Relaxed point defects in Zn2Ga2S5 (P21)

Each is one defect in a periodic cell, named by the atoms that it adds and removes. Nearby atoms may have rearranged, and its site needn't be the most stable one. Unless it was free, the lattice is the bulk crystal's, which may come from another functional.

One interstitial Zn atom (Ga16S40Zn17, charge +2), relaxed in r2SCAN:
73
Lattice="-3.2581 6.1569 -9.3472 -3.2581 -6.1569 -9.3472 -13.0179 0 -0.0024" pbc="T T T"
Ga -16.82 -0.125 -17.74
Ga -10.281 -0.039 -17.726
S -9.28 -0.874 -15.871
S -15.776 -0.838 -15.872
Zn -13.57 -0.09 -15.816
Zn -7.107 -0.014 -15.786
S -10.336 2.242 -14.106
Ga -16.891 -0.149 -13.995
Ga -10.377 -0.063 -14.015
S -16.866 2.229 -14.003
Ga -6.048 3.057 -13.997
S -12.52 -0.842 -13.917
S -6.011 -0.844 -13.915
Ga -12.43 3.064 -13.933
Zn -9.219 -3.051 -12.254
S -13.564 -3.963 -12.155
S -7.063 -3.963 -12.155
Zn -15.735 -3.072 -12.216
S -15.687 -0.764 -12.213
S -9.192 -0.752 -12.228
Zn -9.246 3.092 -12.225
S -13.569 2.197 -12.147
S -7.065 2.198 -12.147
Zn -15.701 3.134 -12.117
Ga -12.502 -3.089 -10.373
Zn -3.877 -0.084 -10.388
Zn -10.332 -0.047 -10.386
S -10.351 -3.866 -10.286
S -3.858 -3.865 -10.276
Ga -6.051 -3.114 -10.315
S -12.545 -0.818 -10.288
S -6.07 -0.824 -10.292
S -10.349 2.303 -10.266
S -3.858 2.286 -10.265
Ga -12.531 3.024 -10.289
Ga -6.047 3.054 -10.297
S -12.561 5.321 -10.288
S -6.063 5.341 -10.292
S -13.581 -3.918 -8.456
Ga -13.593 -0.024 -8.451
S -7.001 -3.9 -8.393
Zn -9.168 -3.112 -8.408
S -15.755 -0.77 -8.41
S -9.219 -0.773 -8.421
Ga -7.013 -0.033 -8.378
S -13.534 2.247 -8.391
S -7.001 2.255 -8.394
S -15.746 5.364 -8.402
S -9.218 5.372 -8.423
Zn -15.845 -3.11 -8.321
Zn -15.753 2.989 -8.302
Zn -9.201 2.999 -8.309
S -10.293 -3.87 -6.482
S -3.875 -3.858 -6.454
Zn -12.485 -3.129 -6.53
S -6.018 -0.88 -6.524
S -12.517 -0.79 -6.52
Zn -10.231 0.05 -6.466
Zn -3.875 0.047 -6.456
S -10.386 2.327 -6.466
S -3.895 2.336 -6.453
S -7.065 2.241 -4.754
Ga -7.097 -0.05 -4.661
S -13.577 2.242 -4.743
Ga -9.197 3.015 -4.671
Ga -2.711 3.009 -4.66
S -9.259 -0.819 -4.566
S -2.767 -0.825 -4.594
Ga -13.675 -0.027 -4.576
S -5.928 -0.766 -2.876
S -12.432 -0.738 -2.856
Zn -7.087 -0.087 -1.037
Zn -0.608 -0.074 -1.007

One interstitial Zn atom (Ga16S40Zn17, charge +1, atomic moments summing to 0.6 μB), loosely relaxed in r2SCAN:
73
Lattice="-3.2581 6.1569 -9.3472 -3.2581 -6.1569 -9.3472 -13.0179 0 -0.0024" pbc="T T T"
Ga -10.287 -0.048 -17.725
Ga -16.858 -0.142 -17.54
S -9.275 -0.869 -15.868
Zn -13.566 -0.098 -15.777
Zn -7.08 -0.04 -15.83
S -15.64 -1.062 -15.713
S -10.338 2.254 -14.106
Ga -16.815 -0.203 -13.999
Ga -10.348 -0.056 -14.006
S -16.847 2.194 -14.042
Ga -6.026 3.013 -14.022
S -12.481 -0.83 -13.89
S -5.969 -0.846 -13.941
Ga -12.441 3.068 -13.942
S -7.057 -3.955 -12.152
S -13.549 -3.933 -12.16
Zn -15.729 -3.079 -12.21
Zn -9.22 -3.054 -12.241
S -15.688 -0.775 -12.151
S -9.151 -0.751 -12.226
S -13.571 2.203 -12.156
S -7.071 2.194 -12.163
Zn -15.71 3.115 -12.156
Zn -9.239 3.123 -12.24
Ga -12.52 -2.956 -10.389
S -12.518 -0.676 -10.352
Zn -3.896 -0.083 -10.366
Zn -10.29 -0.012 -10.395
S -3.854 -3.881 -10.269
S -10.375 -3.838 -10.299
Ga -6.036 -3.124 -10.306
S -6.08 -0.833 -10.287
S -10.333 2.331 -10.277
S -3.88 2.274 -10.297
Ga -12.53 3.059 -10.296
Ga -6.059 3.05 -10.309
S -6.125 5.337 -10.324
S -12.595 5.315 -10.213
S -13.547 -3.806 -8.525
Ga -13.59 -0.011 -8.476
S -7.004 -3.906 -8.393
Zn -9.178 -3.13 -8.424
S -15.761 -0.759 -8.397
S -9.218 -0.78 -8.422
Ga -7.019 -0.035 -8.377
S -13.566 2.253 -8.414
S -7.01 2.256 -8.4
S -15.876 5.278 -8.44
S -9.229 5.399 -8.415
Zn -15.781 -3.11 -8.331
Zn -15.806 2.97 -8.315
Zn -9.204 3.033 -8.32
Zn -12.497 -3.111 -6.59
S -10.301 -3.874 -6.488
S -3.857 -3.876 -6.483
S -6.032 -0.872 -6.513
S -12.512 -0.773 -6.534
Zn -10.226 0.047 -6.468
S -10.359 2.319 -6.479
Zn -3.871 0.029 -6.438
S -3.901 2.311 -6.433
S -7.063 2.254 -4.757
S -13.58 2.22 -4.731
Ga -9.199 3.031 -4.674
Ga -2.705 3.012 -4.659
S -2.762 -0.862 -4.594
S -9.264 -0.813 -4.562
Ga -13.677 -0.043 -4.579
Ga -7.106 -0.033 -4.648
S -12.447 -0.754 -2.857
S -5.945 -0.738 -2.857
Zn -7.161 -0.077 -1.028
Zn -0.649 -0.104 -1.01

One interstitial Ga atom (Ga17S40Zn16, charge +3), loosely relaxed in r2SCAN:
73
Lattice="-3.2581 6.1569 -9.3472 -3.2581 -6.1569 -9.3472 -13.0179 0 -0.0024" pbc="T T T"
Ga -16.81 -0.203 -17.737
Ga -10.262 -0.074 -17.741
S -15.748 -0.888 -15.879
S -9.269 -0.917 -15.887
Zn -13.538 -0.183 -15.833
Zn -7.102 -0.058 -15.79
S -16.831 2.205 -14.054
S -10.348 2.196 -14.138
Ga -16.874 -0.235 -14.011
Ga -10.366 -0.117 -14.029
Ga -6.07 3.037 -14.014
S -12.513 -0.884 -13.915
S -5.999 -0.884 -13.92
Ga -12.417 3.045 -13.898
Zn -9.213 -3.099 -12.267
Zn -9.229 3.049 -12.262
S -13.556 -4.01 -12.151
S -7.057 -4.007 -12.157
Zn -15.719 -3.103 -12.229
S -15.661 -0.792 -12.226
S -9.176 -0.798 -12.243
S -7.04 2.15 -12.164
S -13.562 2.151 -12.143
Zn -15.679 3.108 -12.101
Ga -12.469 -3.107 -10.408
Zn -10.301 -0.077 -10.403
Zn -3.882 -0.122 -10.418
S -10.346 -3.921 -10.294
S -3.838 -3.9 -10.29
Ga -6.042 -3.155 -10.318
S -6.068 -0.866 -10.313
S -12.521 -0.846 -10.309
S -3.849 2.246 -10.281
S -10.329 2.269 -10.291
Ga -12.51 2.981 -10.285
Ga -6.042 3.016 -10.301
S -12.562 5.283 -10.295
S -6.049 5.302 -10.307
Zn -9.151 -3.142 -8.453
Ga -13.607 -0.069 -8.498
S -13.556 -3.942 -8.437
S -6.995 -3.933 -8.391
S -15.759 -0.806 -8.426
S -9.2 -0.816 -8.437
Ga -6.99 -0.065 -8.396
S -13.516 2.192 -8.389
S -6.995 2.222 -8.398
S -15.734 5.322 -8.406
S -9.198 5.329 -8.439
Zn -15.88 -3.131 -8.328
Zn -15.741 2.938 -8.31
Zn -9.199 2.952 -8.315
S -10.319 -3.906 -6.49
S -3.876 -3.901 -6.461
Ga -12.471 -3.17 -6.549
S -12.512 -0.872 -6.532
S -6.015 -0.924 -6.536
Zn -10.172 0.007 -6.484
Zn -3.885 0.023 -6.472
S -10.389 2.272 -6.47
S -3.89 2.307 -6.46
S -13.562 2.195 -4.759
S -7.059 2.206 -4.771
Ga -7.082 -0.081 -4.673
Ga -9.191 2.968 -4.679
Ga -2.706 2.962 -4.661
S -2.775 -0.854 -4.608
S -9.254 -0.847 -4.562
Ga -13.694 -0.059 -4.539
S -12.412 -0.771 -2.859
S -5.918 -0.809 -2.89
Zn -7.078 -0.145 -1.047
Zn -0.598 -0.111 -1.006

One interstitial Ga atom (Ga17S40Zn16, charge +1), relaxed in r2SCAN:
73
Lattice="-3.2581 6.1569 -9.3472 -3.2581 -6.1569 -9.3472 -13.0179 0 -0.0024" pbc="T T T"
Ga -16.771 -0.022 -17.726
Ga -10.269 -0.003 -17.735
S -15.749 -0.865 -15.884
S -9.256 -0.853 -15.886
Zn -7.039 -0.146 -15.827
Zn -13.582 0.029 -15.802
S -16.718 2.239 -14.066
Ga -10.387 -0.172 -14.01
Ga -16.834 -0.063 -14.019
Ga -12.545 3.043 -13.992
Ga -5.804 3.013 -13.971
S -12.533 -0.857 -13.925
S -5.961 -0.836 -13.914
S -10.439 2.139 -13.937
Zn -15.716 -3.059 -12.227
Zn -9.191 -3.068 -12.204
S -15.673 -0.759 -12.222
S -9.169 -0.763 -12.222
Zn -15.712 3.117 -12.165
S -13.552 -3.962 -12.135
S -7.024 -3.96 -12.15
S -13.562 2.217 -12.114
S -6.984 2.218 -12.133
Zn -9.185 3.111 -12.096
Zn -10.372 -0.073 -10.4
Zn -3.825 -0.049 -10.393
S -10.313 -3.836 -10.259
S -3.831 -3.845 -10.282
Ga -12.5 -3.1 -10.317
Ga -6.019 -3.1 -10.305
S -12.568 -0.809 -10.308
S -6.031 -0.809 -10.328
Ga -12.522 3.067 -10.283
Ga -5.992 3.088 -10.286
S -12.549 5.351 -10.283
S -6.034 5.373 -10.291
S -10.339 2.299 -10.229
S -3.822 2.309 -10.241
Ga -7.106 0.042 -8.53
S -15.69 5.358 -8.455
S -13.453 -3.884 -8.409
S -6.97 -3.86 -8.368
Zn -15.625 -3.109 -8.436
S -15.711 -0.764 -8.429
S -9.238 -0.774 -8.442
Ga -13.505 -0.025 -8.387
S -13.481 2.263 -8.382
S -7.024 2.307 -8.422
S -9.197 5.411 -8.4
Zn -9.192 -3.134 -8.298
Zn -15.676 3.002 -8.304
Zn -9.223 3.055 -8.283
S -6.044 -0.634 -6.606
S -3.583 -3.985 -6.538
S -10.374 -3.823 -6.47
S -12.485 -0.871 -6.547
Zn -10.327 0.032 -6.482
Zn -3.739 0.086 -6.487
S -10.373 2.325 -6.457
S -3.832 2.361 -6.444
Ga -5.232 -2.552 -5.333
S -13.529 2.252 -4.755
Ga -13.563 -0.04 -4.682
S -7.065 2.284 -4.725
Ga -9.225 3.013 -4.65
S -9.253 -0.827 -4.605
S -2.685 -0.847 -4.626
Ga -7.15 0.018 -4.612
Ga -2.641 3.026 -4.642
S -12.418 -0.744 -2.872
S -5.962 -0.725 -2.838
Zn -0.567 -0.052 -1.037
Zn -7.103 -0.032 -0.986

One interstitial Ga atom (Ga17S40Zn16, charge +2, atomic moments summing to 0.7 μB), relaxed in r2SCAN:
73
Lattice="-3.2581 6.1569 -9.3472 -3.2581 -6.1569 -9.3472 -13.0179 0 -0.0024" pbc="T T T"
Ga -10.294 -0.124 -17.753
Ga -16.747 -0.022 -17.718
S -15.745 -0.846 -15.857
S -9.232 -0.759 -15.861
Zn -6.996 -0.097 -15.798
Zn -13.572 0.016 -15.769
S -16.763 2.269 -14.068
Ga -10.359 -0.144 -13.96
Ga -16.838 -0.037 -13.998
Ga -12.531 3.078 -13.955
S -12.498 -0.827 -13.892
S -5.959 -0.825 -13.893
S -10.358 2.22 -13.877
Ga -5.836 3.089 -13.898
S -7.02 -3.944 -12.192
Zn -15.713 -3.044 -12.232
Zn -9.19 -3.05 -12.202
S -15.662 -0.747 -12.212
S -9.131 -0.746 -12.192
Zn -15.702 3.124 -12.185
S -13.555 -3.946 -12.138
S -13.54 2.218 -12.105
S -7.017 2.224 -12.136
Zn -9.147 3.172 -12.063
Ga -5.971 -3.071 -10.412
Zn -10.335 -0.061 -10.37
Zn -3.781 -0.032 -10.374
S -10.346 -3.845 -10.278
S -3.822 -3.85 -10.259
Ga -12.529 -3.094 -10.311
S -12.531 -0.803 -10.286
S -5.994 -0.8 -10.262
Ga -5.979 3.031 -10.271
Ga -12.507 3.07 -10.264
S -6.02 5.318 -10.284
S -12.528 5.355 -10.281
S -10.319 2.307 -10.223
S -3.797 2.316 -10.247
S -7.145 -3.957 -8.613
S -13.455 -3.883 -8.384
Zn -15.614 -3.09 -8.407
S -15.688 -0.755 -8.406
S -9.205 -0.757 -8.387
Ga -13.478 -0.018 -8.372
Ga -7.047 0.006 -8.428
S -13.467 2.27 -8.364
S -6.99 2.276 -8.374
S -15.684 5.39 -8.42
S -9.214 5.375 -8.382
Zn -9.341 -3.094 -8.316
Zn -15.66 3.02 -8.306
Zn -9.206 3.012 -8.262
Ga -5.941 -3.16 -6.555
S -3.621 -3.889 -6.452
S -12.49 -0.865 -6.513
S -5.966 -0.676 -6.483
S -3.835 2.364 -6.467
S -10.342 -3.834 -6.424
Zn -10.343 0.055 -6.438
Zn -3.674 0.089 -6.449
S -10.371 2.344 -6.43
S -13.524 2.259 -4.752
S -7.048 2.282 -4.723
Ga -2.635 3.039 -4.682
S -9.242 -0.803 -4.569
S -2.703 -0.797 -4.553
Ga -13.562 -0.028 -4.649
Ga -9.203 3.032 -4.635
Ga -7.141 0.019 -4.539
S -12.402 -0.735 -2.854
S -5.879 -0.703 -2.835
Zn -7.076 -0.053 -0.989
Zn -0.557 -0.068 -1.017

S in place of one Zn atom (Ga16S41Zn15, charge +2), loosely relaxed in r2SCAN:
72
Lattice="-3.2581 6.1569 -9.3472 -3.2581 -6.1569 -9.3472 -13.0179 0 -0.0024" pbc="T T T"
Ga -16.673 -0.063 -17.836
Ga -10.274 -0.038 -17.712
S -15.759 -0.882 -15.914
Zn -13.559 0.01 -15.803
S -7.058 0.069 -15.776
S -9.354 -0.873 -15.73
Ga -16.778 0.061 -14.126
S -10.305 2.239 -14.072
S -16.787 2.324 -14.139
S -6.106 -0.673 -14.046
Ga -12.451 3.03 -14.016
S -12.554 -0.869 -13.908
Ga -10.463 -0.018 -13.852
Ga -5.876 3.056 -13.81
Zn -15.733 -3.107 -12.269
S -15.87 -0.797 -12.278
S -13.569 -3.969 -12.153
S -7.06 -3.893 -12.176
Zn -9.273 -3.067 -12.219
S -9.182 -0.768 -12.179
S -13.538 2.187 -12.16
Zn -15.675 3.105 -12.213
Zn -9.24 3.107 -12.197
S -7.047 2.185 -12.096
S -12.429 5.3 -10.353
S -10.331 -3.883 -10.265
S -3.846 -3.903 -10.305
Ga -12.515 -3.127 -10.324
Ga -6.024 -3.127 -10.292
S -12.555 -0.84 -10.319
S -6.066 -0.844 -10.283
Zn -10.339 -0.095 -10.325
Zn -3.873 -0.087 -10.346
S -10.316 2.267 -10.264
S -3.821 2.261 -10.297
Ga -12.5 3.008 -10.311
Ga -6.003 3.013 -10.238
S -6.007 5.303 -10.227
S -15.522 5.264 -8.663
Zn -15.643 -3.198 -8.469
S -13.47 -3.931 -8.403
S -6.978 -3.915 -8.38
S -15.722 -0.85 -8.42
S -9.211 -0.806 -8.386
Ga -13.507 -0.076 -8.407
Ga -7.033 -0.065 -8.365
S -13.471 2.209 -8.405
S -6.998 2.23 -8.361
Zn -15.654 2.95 -8.371
S -9.175 5.349 -8.386
Zn -9.206 -3.165 -8.306
Zn -9.211 2.974 -8.299
S -12.494 -0.897 -6.557
S -10.358 -3.854 -6.459
S -5.989 -0.908 -6.529
Zn -3.855 0.007 -6.504
S -10.385 2.309 -6.458
S -3.892 2.329 -6.543
S -3.786 -3.999 -6.376
Zn -10.319 0.009 -6.445
S -13.592 2.255 -4.803
Ga -13.611 -0.067 -4.742
Ga -7.088 -0.075 -4.659
S -7.057 2.227 -4.748
Ga -2.738 2.897 -4.725
Ga -9.203 2.985 -4.667
S -9.227 -0.842 -4.579
S -2.751 -0.844 -4.625
S -12.435 -0.752 -2.95
S -5.848 -0.76 -2.9
Zn -0.56 -0.108 -1.095
Zn -6.986 -0.092 -1.042

S in place of one Zn atom (Ga16S41Zn15, charge +1, atomic moments summing to 0.7 μB), loosely relaxed in r2SCAN:
72
Lattice="-3.2581 6.1569 -9.3472 -3.2581 -6.1569 -9.3472 -13.0179 0 -0.0024" pbc="T T T"
Ga -16.755 -0.09 -17.826
Ga -10.321 -0.071 -17.738
S -9.516 -1.012 -15.853
S -15.772 -0.881 -15.914
Zn -13.576 -0.015 -15.834
S -7.081 0.147 -15.445
Ga -16.728 0.039 -14.072
S -10.307 2.203 -14.107
S -16.752 2.321 -14.111
Ga -10.479 -0.085 -13.995
Ga -12.439 3.005 -14.04
S -12.609 -0.867 -13.903
S -5.938 -0.688 -13.825
Ga -5.844 3.084 -13.818
S -9.212 -0.775 -12.257
S -13.557 -3.983 -12.161
S -7.048 -3.901 -12.18
Zn -15.714 -3.088 -12.231
Zn -9.261 -3.07 -12.238
S -15.739 -0.777 -12.23
S -13.531 2.184 -12.175
Zn -15.661 3.126 -12.204
Zn -9.238 3.075 -12.236
S -7.033 2.201 -12.111
Zn -10.333 -0.096 -10.385
Zn -3.841 -0.087 -10.355
S -12.493 5.292 -10.358
S -10.329 -3.889 -10.285
S -3.837 -3.889 -10.279
Ga -12.515 -3.14 -10.329
Ga -6.023 -3.139 -10.291
S -12.543 -0.852 -10.31
S -6.037 -0.85 -10.285
S -10.319 2.264 -10.285
S -3.82 2.269 -10.295
Ga -12.504 3.004 -10.323
S -6.038 5.309 -10.275
Ga -6.004 3.026 -10.248
S -15.616 5.298 -8.593
S -9.247 5.348 -8.453
S -13.471 -3.948 -8.415
S -6.993 -3.935 -8.395
Zn -15.646 -3.207 -8.4
S -15.718 -0.841 -8.402
S -9.205 -0.81 -8.427
Ga -13.511 -0.076 -8.407
Ga -7.023 -0.067 -8.385
S -13.482 2.208 -8.421
S -7.004 2.222 -8.378
Zn -15.661 2.997 -8.372
Zn -9.204 -3.174 -8.319
Zn -9.211 2.986 -8.318
S -10.359 -3.868 -6.478
S -12.501 -0.885 -6.548
S -5.968 -0.887 -6.541
Zn -10.32 -0.002 -6.483
Zn -3.828 0.048 -6.481
S -10.377 2.296 -6.479
S -3.849 2.366 -6.508
S -3.723 -3.931 -6.341
S -7.069 2.215 -4.754
S -13.559 2.277 -4.773
Ga -7.097 -0.081 -4.681
Ga -13.592 -0.039 -4.716
Ga -9.212 2.998 -4.682
Ga -2.694 2.981 -4.695
S -9.23 -0.862 -4.621
S -2.727 -0.812 -4.604
S -5.882 -0.784 -2.918
S -12.43 -0.732 -2.921
Zn -7.053 -0.1 -1.084
Zn -0.571 -0.107 -1.056

S in place of one Ga atom (Ga15S41Zn16, charge +3), loosely relaxed in r2SCAN:
72
Lattice="-3.2581 6.1569 -9.3472 -3.2581 -6.1569 -9.3472 -13.0179 0 -0.0024" pbc="T T T"
Ga -16.774 -0.051 -17.768
Ga -10.299 -0.042 -17.754
S -15.749 -0.85 -15.897
S -9.263 -0.856 -15.893
Zn -7.077 -0.214 -15.781
Zn -13.532 0.018 -15.801
S -10.328 2.219 -14.161
Ga -16.894 -0.287 -14.05
S -16.975 2.321 -14.105
Ga -12.464 3.03 -14.057
Ga -10.375 -0.078 -14.001
S -5.882 3.005 -14.01
S -12.501 -0.853 -13.929
S -6.026 -0.897 -13.87
S -6.914 2.252 -12.348
Zn -9.417 3.15 -12.293
S -13.547 -3.955 -12.158
Zn -15.698 -3.078 -12.201
Zn -9.233 -3.065 -12.238
S -15.677 -0.744 -12.243
S -9.152 -0.75 -12.233
S -13.546 2.178 -12.187
S -7.064 -4.016 -12.133
Zn -15.623 3.159 -12.107
Zn -10.343 -0.094 -10.392
Zn -3.849 -0.111 -10.391
S -10.334 -3.87 -10.285
Ga -12.51 -3.117 -10.321
Ga -6.056 -3.13 -10.297
S -12.556 -0.825 -10.296
S -6.046 -0.836 -10.317
S -10.33 2.284 -10.315
S -3.784 2.272 -10.276
Ga -12.526 3.034 -10.326
Ga -5.904 3.09 -10.26
S -12.547 5.325 -10.314
S -6.04 5.341 -10.33
S -3.845 -3.855 -10.223
S -7.047 2.225 -8.534
S -13.478 -3.917 -8.389
S -6.999 -3.911 -8.382
Zn -15.607 -3.093 -8.42
S -15.699 -0.778 -8.42
S -9.214 -0.807 -8.435
Ga -7.039 -0.077 -8.417
Ga -13.485 -0.021 -8.39
S -13.474 2.262 -8.396
S -15.716 5.37 -8.399
S -9.214 5.37 -8.426
Zn -9.24 -3.171 -8.308
Zn -15.67 2.981 -8.279
Zn -9.249 3.016 -8.326
Zn -3.928 -0.004 -6.59
S -10.427 -3.845 -6.459
S -12.471 -0.904 -6.547
S -6.033 -0.903 -6.546
Zn -10.268 0.014 -6.479
S -10.371 2.307 -6.474
S -3.846 2.271 -6.448
S -3.713 -3.792 -6.243
S -7.042 2.24 -4.773
Ga -13.426 -0.065 -4.683
Ga -7.115 -0.044 -4.67
S -13.582 2.207 -4.712
Ga -9.186 3.009 -4.685
S -2.687 -1.058 -4.618
S -9.242 -0.842 -4.586
Ga -2.717 2.939 -4.616
S -5.898 -0.758 -2.898
S -12.397 -0.732 -2.826
Zn -7.077 -0.075 -1.044
Zn -0.587 -0.052 -0.994

S in place of one Ga atom (Ga15S41Zn16, charge +1), loosely relaxed in r2SCAN:
72
Lattice="-3.2581 6.1569 -9.3472 -3.2581 -6.1569 -9.3472 -13.0179 0 -0.0024" pbc="T T T"
Ga -16.77 -0.053 -17.764
Ga -10.281 -0.056 -17.76
S -15.735 -0.914 -15.931
S -9.248 -0.835 -15.883
Zn -7.054 -0.136 -15.788
Zn -13.557 0.001 -15.824
S -16.79 2.143 -14.189
Ga -16.84 -0.231 -14.062
S -10.309 2.224 -14.089
S -12.498 -0.86 -13.952
Ga -10.37 -0.069 -14.005
S -5.782 2.927 -14.011
Ga -12.445 3.013 -14.031
S -5.985 -0.858 -13.897
S -13.542 -3.964 -12.151
S -7.028 -3.971 -12.16
Zn -15.702 -3.073 -12.193
Zn -9.218 -3.095 -12.234
S -15.666 -0.759 -12.227
S -9.19 -0.793 -12.231
S -13.569 2.201 -12.182
Zn -15.719 3.112 -12.243
Zn -9.223 3.074 -12.218
S -7.136 2.014 -12.044
Zn -10.337 -0.088 -10.383
Zn -3.848 -0.079 -10.4
S -10.327 -3.882 -10.275
Ga -12.505 -3.121 -10.319
Ga -6.026 -3.127 -10.302
S -12.547 -0.833 -10.291
S -6.04 -0.845 -10.281
S -10.362 2.277 -10.274
S -3.85 2.291 -10.322
Ga -12.545 3.032 -10.322
Ga -6.058 3.004 -10.303
S -12.551 5.326 -10.318
S -6.049 5.3 -10.308
S -3.826 -3.872 -10.223
S -13.484 -3.913 -8.402
S -6.984 -3.92 -8.395
Zn -15.639 -3.09 -8.364
S -15.723 -0.764 -8.431
S -9.211 -0.805 -8.423
Ga -7.027 -0.058 -8.38
Ga -13.517 -0.039 -8.39
S -7.01 2.237 -8.385
S -13.526 2.251 -8.421
Zn -15.721 3.013 -8.362
S -15.714 5.395 -8.429
S -9.203 5.352 -8.425
Zn -9.203 -3.168 -8.314
Zn -9.221 2.983 -8.313
S -10.374 -3.856 -6.466
S -12.514 -0.866 -6.532
S -5.979 -0.879 -6.544
Zn -10.324 0.001 -6.476
Zn -3.849 0.097 -6.514
S -10.371 2.301 -6.462
S -3.872 2.396 -6.498
S -3.635 -3.851 -6.28
S -7.049 2.215 -4.751
Ga -7.091 -0.082 -4.677
Ga -13.613 0.013 -4.71
S -13.536 2.302 -4.741
Ga -9.185 2.998 -4.676
Ga -2.681 2.99 -4.673
S -9.233 -0.854 -4.61
S -2.755 -0.629 -4.65
S -12.466 -0.755 -2.913
S -5.914 -0.785 -2.883
Zn -7.077 -0.094 -1.041
Zn -0.594 -0.09 -1.05

S in place of one Ga atom (Ga15S41Zn16, charge +2, atomic moments summing to 0.7 μB), loosely relaxed in r2SCAN:
72
Lattice="-3.2581 6.1569 -9.3472 -3.2581 -6.1569 -9.3472 -13.0179 0 -0.0024" pbc="T T T"
Ga -16.769 -0.057 -17.756
Ga -10.289 -0.066 -17.755
S -15.739 -0.884 -15.904
S -9.266 -0.873 -15.891
Zn -7.071 -0.185 -15.787
Zn -13.544 0 -15.814
S -10.324 2.207 -14.155
S -16.944 2.143 -14.079
Ga -12.461 3.018 -14.058
Ga -16.863 -0.284 -14.03
Ga -10.374 -0.091 -14.009
S -5.858 2.855 -13.981
S -12.501 -0.867 -13.939
S -6.007 -0.871 -13.876
Zn -9.23 -3.093 -12.254
S -6.946 2.124 -12.298
Zn -9.351 3.104 -12.291
S -13.54 -3.966 -12.154
S -7.026 -3.983 -12.171
Zn -15.693 -3.071 -12.174
S -15.656 -0.756 -12.208
S -9.164 -0.78 -12.235
S -13.57 2.197 -12.2
Zn -15.674 3.171 -12.171
Zn -10.334 -0.11 -10.384
Zn -3.833 -0.115 -10.362
S -10.325 -3.877 -10.29
Ga -12.511 -3.128 -10.314
Ga -6.024 -3.141 -10.302
S -12.547 -0.839 -10.292
S -6.036 -0.85 -10.31
S -10.334 2.269 -10.319
S -3.788 2.273 -10.298
Ga -12.532 3.024 -10.34
Ga -5.933 3.05 -10.308
S -12.548 5.318 -10.313
S -6.032 5.314 -10.319
S -3.823 -3.865 -10.198
S -7.035 2.211 -8.532
S -13.482 -3.921 -8.385
S -6.988 -3.929 -8.399
S -15.72 -0.77 -8.375
S -9.212 -0.81 -8.419
Ga -7.023 -0.089 -8.403
Ga -13.507 -0.049 -8.388
S -13.483 2.242 -8.421
S -15.71 5.38 -8.417
S -9.21 5.353 -8.434
Zn -9.214 -3.175 -8.316
Zn -15.634 -3.098 -8.329
Zn -15.667 3.003 -8.323
Zn -9.232 2.994 -8.336
S -10.403 -3.858 -6.475
S -12.54 -0.873 -6.509
S -5.979 -0.873 -6.548
Zn -10.334 -0.002 -6.471
Zn -3.852 0.101 -6.47
S -10.362 2.297 -6.484
S -3.871 2.396 -6.495
S -3.714 -3.904 -6.25
S -7.045 2.22 -4.779
Ga -7.1 -0.072 -4.691
Ga -13.602 0.051 -4.699
S -13.524 2.332 -4.74
Ga -9.188 2.994 -4.687
Ga -2.678 2.992 -4.678
S -9.234 -0.854 -4.61
S -2.799 -0.47 -4.499
S -5.915 -0.788 -2.894
S -12.453 -0.719 -2.903
Zn -7.083 -0.086 -1.045
Zn -0.57 -0.071 -1.029

Zn in place of one S atom (Ga16S39Zn17, charge +2), relaxed in r2SCAN:
72
Lattice="-3.2581 6.1569 -9.3472 -3.2581 -6.1569 -9.3472 -13.0179 0 -0.0024" pbc="T T T"
Ga -10.266 -0.157 -17.837
Ga -16.795 -0.035 -17.743
S -15.758 -0.887 -15.898
S -9.232 -0.858 -15.898
Zn -7.081 0.023 -15.873
Zn -13.566 0.018 -15.781
Ga -10.343 -0.01 -14.086
S -16.691 2.221 -14.066
S -10.295 2.283 -14.146
Ga -16.784 -0.077 -14.039
Ga -12.478 3.055 -14.044
S -12.449 -0.818 -13.904
S -5.987 -0.732 -13.9
S -13.533 -3.947 -12.155
S -7.058 -3.929 -12.17
Zn -15.711 -3.092 -12.23
Zn -9.206 -3.043 -12.215
S -15.657 -0.787 -12.241
S -9.116 -0.646 -12.204
S -13.522 2.227 -12.154
Zn -9.722 3.227 -12.183
Zn -15.686 3.136 -12.145
Zn -6.957 0.561 -11.956
Ga -6.197 2.665 -10.603
Zn -3.696 -0.032 -10.376
S -6.092 5.108 -10.373
S -3.851 -3.936 -10.317
S -10.325 -3.835 -10.279
Ga -6.015 -3.195 -10.307
Ga -12.527 -3.11 -10.305
S -12.541 -0.815 -10.286
Zn -10.355 -0.067 -10.304
S -3.848 2.277 -10.295
Ga -12.57 3.057 -10.264
S -12.54 5.346 -10.286
S -5.964 -0.853 -10.207
S -10.362 2.288 -10.207
S -6.99 -3.995 -8.431
S -13.527 -3.898 -8.408
Zn -15.739 -3.168 -8.43
S -15.698 -0.793 -8.404
S -9.196 -0.803 -8.393
Ga -13.509 -0.03 -8.373
S -6.972 2.234 -8.436
S -13.554 2.26 -8.385
S -15.73 5.369 -8.426
S -9.217 5.367 -8.394
Zn -9.178 -3.178 -8.308
Ga -7.04 -0.014 -8.295
Zn -15.772 2.998 -8.331
Zn -9.15 3.016 -8.261
S -10.372 -3.836 -6.478
S -3.86 -3.816 -6.494
S -12.488 -0.855 -6.518
S -5.972 -0.864 -6.495
Zn -3.82 0.067 -6.478
Zn -10.311 0.034 -6.437
S -10.35 2.333 -6.447
S -3.883 2.365 -6.44
Ga -2.319 -2.971 -5.194
S -13.564 2.287 -4.765
Ga -13.555 -0.007 -4.666
Ga -7.083 -0.022 -4.654
S -7.022 2.277 -4.742
Ga -9.173 3.031 -4.655
Ga -2.691 3.021 -4.653
S -2.687 -0.86 -4.62
S -9.22 -0.811 -4.573
S -5.899 -0.769 -2.852
S -12.407 -0.728 -2.871
Zn -0.675 -0.195 -1.058
Zn -7.073 -0.052 -0.997
